Relaxed structures: Ibam SiSe2(110) on I-42d SiO2(110)

4 cells of SiSe2(110) on 5 of SiO2(110), with [1-10] along [3-3-1]; the film is strained by −0.9% and −4.3% in the plane and +1.0% along its normal. The learned potential PET-MAD placed the film on the substrate, for up to three pairs of terminations. DFT then relaxed up to 6 Å on each side of the interface, with the rest of the substrate held and the rest of the film rigid, and the same atoms of each slab alone.

The interface (110 O, 64 Se and 87 Si atoms), relaxed in r2SCAN+rVV10:
261
Lattice="4.4754 10.0349 0 -10.3247 5.0174 0 0 0 51.84" pbc="T T F"
O 0.726 2.079 6.693
O -4.573 7.096 6.693
O 0.452 7.096 6.693
O -4.848 12.114 6.693
O 0.177 12.114 6.693
Si -3.119 2.477 7.549
Si -8.419 7.495 7.549
Si -3.394 7.495 7.549
Si 1.631 7.495 7.549
Si -3.669 12.512 7.549
O -7.555 3.944 7.827
O -2.53 3.944 7.827
O -7.83 8.961 7.827
O -2.805 8.961 7.827
O 2.22 8.961 7.827
O -2.291 1.488 8.515
O -7.591 6.505 8.515
O -2.566 6.505 8.515
O 2.459 6.505 8.515
O -2.841 11.522 8.515
Si -7.795 4.988 9.038
Si -2.771 4.988 9.038
Si -8.07 10.005 9.038
Si -3.045 10.005 9.038
Si 1.98 10.005 9.038
O -9.3 4.742 9.57
O -4.275 4.742 9.57
O 0.75 4.742 9.57
O -4.549 9.76 9.57
O 0.476 9.76 9.57
O -6.785 4.736 10.265
O -1.76 4.736 10.265
O -7.06 9.754 10.265
O -2.035 9.754 10.265
O 2.99 9.754 10.265
Si -10.313 5.017 10.791
Si -5.288 5.017 10.791
Si -0.263 5.017 10.791
Si -5.563 10.035 10.791
Si -0.538 10.035 10.791
O 0.188 1.528 11.279
O -5.112 6.546 11.279
O -0.087 6.546 11.279
O -5.386 11.563 11.279
O -0.362 11.563 11.279
O -4.975 4.034 12.03
O 0.05 4.034 12.03
O -5.25 9.051 12.03
O -0.225 9.051 12.03
O -5.524 14.069 12.03
Si -5.162 2.509 12.521
Si -0.137 2.509 12.521
Si -5.437 7.526 12.521
Si -0.412 7.526 12.521
Si -5.712 12.544 12.521
O -1.65 2.238 13.012
O -6.95 7.256 13.012
O -1.925 7.255 13.012
O 3.1 7.255 13.012
O -2.199 12.273 13.012
O -4.162 2.238 13.758
O 0.863 2.238 13.758
O -4.437 7.255 13.758
O 0.588 7.255 13.758
O -4.712 12.273 13.758
Si -2.65 2.509 14.249
Si -7.95 7.526 14.249
Si -2.925 7.526 14.249
Si 2.1 7.526 14.249
Si -3.199 12.544 14.249
O -7.487 4.034 14.74
O -2.462 4.034 14.74
O -7.762 9.051 14.74
O -2.737 9.051 14.74
O 2.288 9.051 14.74
O -2.325 1.525 15.485
O -7.625 6.543 15.485
O -2.6 6.543 15.485
O 2.425 6.542 15.485
O -2.874 11.56 15.485
Si -7.812 5.017 15.976
Si -2.787 5.017 15.976
Si 2.238 5.017 15.976
Si -3.062 10.035 15.976
Si 1.963 10.035 15.976
O -9.325 4.747 16.467
O -4.3 4.747 16.467
O 0.725 4.747 16.467
O -4.574 9.764 16.467
O 0.45 9.764 16.467
O -6.812 4.747 17.212
O -1.787 4.747 17.212
O -7.087 9.764 17.212
O -2.062 9.764 17.212
O 2.963 9.764 17.212
Si 0 0 17.703
Si -5.3 5.017 17.703
Si -0.275 5.017 17.703
Si -5.574 10.035 17.703
Si -0.55 10.035 17.703
O 0.188 1.525 18.194
O -5.112 6.543 18.194
O -0.087 6.542 18.194
O -5.387 11.56 18.194
O -0.362 11.56 18.194
O -4.975 4.034 18.94
O 0.05 4.034 18.94
O -5.25 9.051 18.94
O -0.225 9.051 18.94
O -5.524 14.069 18.94
Si -5.162 2.509 19.431
Si -0.137 2.509 19.431
Si -5.437 7.526 19.431
Si -0.412 7.526 19.431
Si -5.712 12.544 19.431
O 3.123 7.119 19.913
O -6.941 7.206 19.919
O -1.934 7.348 19.944
O -2.213 12.266 19.859
O -1.625 2.175 19.976
O 0.575 7.216 20.644
O -4.146 2.277 20.681
O 0.879 2.287 20.662
O -4.441 7.302 20.682
O -4.708 12.329 20.682
Si 2.091 7.438 21.11
Si -3.172 12.596 21.11
Si -2.622 2.397 21.238
Si -7.931 7.516 21.153
Si -2.93 7.54 21.204
O 2.385 8.959 21.531
O -7.395 4.089 21.566
O -7.629 9.033 21.637
O -2.269 3.859 21.84
O -2.771 9.018 21.85
O -2.587 6.446 22.322
O -2.801 11.628 22.333
O -2.389 1.314 22.427
O -7.699 6.547 22.413
O 2.239 6.477 22.393
Si -7.647 5.008 22.876
Si 2.078 9.796 22.881
Si -8.018 9.967 22.888
Si -2.575 4.976 22.969
Si -2.875 10.161 22.984
O 0.645 9.305 23.446
O 0.971 4.33 23.545
O -9.04 4.536 23.531
O -3.993 4.589 23.616
O -4.305 10.056 23.743
O -6.491 4.863 23.968
O 3.206 9.401 23.972
O -6.883 10.019 24.031
O -1.449 5.03 24.125
O -1.737 10.084 24.095
Si -5.528 10.715 24.517
O -5.5 12.319 24.504
Si -5.678 13.949 24.496
Si -5.061 5.304 24.61
Si -0.264 9.801 24.716
Si -0.111 4.409 24.75
O -4.772 6.667 25.25
Se -0.591 2.256 25.361
O 0.377 10.786 25.703
Se -1.01 7.736 25.784
O 0.527 5.313 25.916
O -5.49 14.502 26.007
Se -5.286 3.462 26.23
Se -5.639 9.512 26.521
Se -7.436 6.456 26.753
Se 2.641 7.587 26.913
Si 0.666 6.431 27.14
Si -9.227 5.158 27.271
Si -1.411 2.389 27.512
Se -2.166 10.722 27.656
Si -6.568 4.643 27.764
Se -1.931 4.61 27.782
Si -1.661 8.495 27.842
Si -7.006 10.759 28.016
Si -3.908 3.593 28.098
Si -4.122 9.81 28.282
Se 1.177 11.529 28.489
Se -3.876 13.492 28.481
Se 1.497 4.689 28.655
Se -3.61 7.683 28.73
Se -0.083 1.174 28.886
Se -0.113 7.527 29.112
Se -5.213 4.651 29.602
Se -5.537 10.771 29.771
Se -1.916 4.763 31.357
Se -7.079 7.272 31.357
Se 2.903 8.526 31.357
Se -2.26 11.035 31.357
Se 1.528 5.321 32.649
Se -3.635 7.83 32.649
Se 1.184 11.593 32.649
Se -3.978 14.101 32.649
Si -0.501 4.405 33.101
Si -3.069 5.672 33.095
Si -5.663 6.914 33.101
Si -8.231 8.181 33.095
Si 1.75 9.435 33.095
Si -0.845 10.677 33.101
Si -3.412 11.944 33.095
Si -6.007 13.186 33.101
Se 0.066 2.248 33.553
Se -5.096 4.757 33.553
Se -0.277 8.52 33.553
Se -5.44 11.029 33.553
Se -1.651 5.32 34.839
Se -6.813 7.828 34.839
Se 3.168 9.083 34.839
Se -1.994 11.591 34.839
Se -3.168 1.956 36.508
Se -8.33 4.465 36.508
Se 1.651 5.719 36.508
Se -3.511 8.228 36.508
Se 0.276 2.514 37.801
Se -4.886 5.023 37.801
Se -0.067 8.786 37.801
Se -5.23 11.295 37.801
Si -4.32 2.866 38.246
Si -9.483 5.375 38.246
Si 0.499 6.629 38.246
Si -4.664 9.138 38.246
Si -1.753 1.599 38.253
Si -6.915 4.107 38.253
Si -2.096 7.87 38.253
Si -7.258 10.379 38.253
Se -1.529 5.713 38.704
Se -6.691 8.222 38.704
Se 3.29 9.476 38.704
Se -1.872 11.985 38.704
Se -2.902 2.513 39.991
Se -8.065 5.022 39.991
Se 1.916 6.276 39.991
Se -3.246 8.785 39.991
Se 0.526 2.83 41.666
Se -4.636 5.339 41.666
Se 0.183 9.102 41.666
Se -4.979 11.611 41.666
Se -1.209 5.845 43.085
Se -6.372 8.353 43.085
Se 3.609 9.608 43.085
Se -1.553 12.117 43.085
Si -0.656 3.667 43.417
Si -3.252 4.907 43.415
Si -5.819 6.176 43.417
Si -8.414 7.415 43.415
Si 1.567 8.67 43.415
Si -1 9.939 43.417
Si -3.595 11.179 43.415
Si -6.162 12.448 43.417
Se -2.694 2.735 43.781
Se -7.857 5.243 43.781
Se 2.124 6.498 43.781
Se -3.038 9.007 43.781
Se 0.731 3.24 45.162
Se -4.431 5.749 45.162
Se 0.387 9.512 45.162
Se -4.775 12.021 45.162

The strained slab of Ibam SiSe2(110) alone (64 Se and 32 Si atoms), relaxed in r2SCAN+rVV10:
96
Lattice="4.4754 10.0349 0 -10.3247 5.0174 0 0 0 32" pbc="T T F"
Se -0.426 1.61 6.515
Se -5.589 4.119 6.515
Se -0.769 7.883 6.518
Se -5.935 10.39 6.519
Se -2.164 4.622 7.889
Se -7.326 7.133 7.889
Se 2.655 8.388 7.89
Se -2.507 10.896 7.888
Si -1.604 2.449 8.265
Si -4.203 3.689 8.261
Si -6.765 4.959 8.265
Si -9.364 6.2 8.261
Si 0.617 7.455 8.265
Si -1.947 8.723 8.267
Si -4.546 9.964 8.264
Si -7.11 11.232 8.268
Se 1.174 5.276 8.618
Se -3.989 7.786 8.615
Se 0.829 11.546 8.611
Se -4.331 14.056 8.611
Se -0.219 2.018 10.019
Se -5.381 4.527 10.02
Se -0.561 8.295 10.021
Se -5.724 10.801 10.022
Se -1.955 4.831 11.685
Se -7.117 7.34 11.685
Se 2.864 8.594 11.685
Se -2.299 11.103 11.685
Se -3.33 1.626 12.978
Se -8.492 4.135 12.978
Se 1.489 5.389 12.978
Se -3.674 7.898 12.978
Si -0.54 4.473 13.431
Si -3.107 5.741 13.424
Si -5.702 6.982 13.431
Si -8.27 8.25 13.424
Si 1.711 9.504 13.424
Si -0.883 10.745 13.431
Si -3.451 12.013 13.424
Si -6.046 13.254 13.431
Se 0.027 2.317 13.882
Se -5.135 4.825 13.882
Se -0.316 8.588 13.882
Se -5.479 11.097 13.882
Se -1.69 5.388 15.168
Se -6.852 7.897 15.168
Se 3.129 9.151 15.168
Se -2.033 11.66 15.168
Se -3.207 2.025 16.837
Se -8.369 4.533 16.837
Se 1.612 5.788 16.837
Se -3.55 8.296 16.837
Se 0.237 2.583 18.13
Se -4.925 5.091 18.13
Se -0.106 8.855 18.13
Se -5.269 11.363 18.13
Si -1.792 1.667 18.582
Si -4.359 2.934 18.575
Si -6.954 4.176 18.582
Si -9.521 5.443 18.575
Si 0.46 6.697 18.575
Si -2.135 7.939 18.582
Si -4.703 9.206 18.575
Si -7.297 10.447 18.582
Se -1.568 5.782 19.033
Se -6.73 8.291 19.033
Se 3.251 9.545 19.033
Se -1.911 12.054 19.033
Se -2.941 2.581 20.32
Se -8.104 5.09 20.32
Se 1.878 6.345 20.32
Se -3.285 8.853 20.32
Se 0.488 2.899 21.995
Se -4.675 5.408 21.995
Se 0.144 9.171 21.995
Se -5.018 11.679 21.995
Se -1.248 5.913 23.414
Se -6.411 8.422 23.414
Se 3.571 9.676 23.414
Se -1.592 12.185 23.414
Si -0.695 3.736 23.746
Si -3.29 4.975 23.744
Si -5.857 6.244 23.746
Si -8.453 7.484 23.744
Si 1.528 8.738 23.744
Si -1.038 10.007 23.746
Si -3.634 11.247 23.744
Si -6.201 12.516 23.746
Se -2.733 2.803 24.11
Se -7.896 5.312 24.11
Se 2.086 6.566 24.11
Se -3.077 9.075 24.11
Se 0.692 3.309 25.491
Se -4.47 5.817 25.491
Se 0.348 9.581 25.491
Se -4.814 12.089 25.491
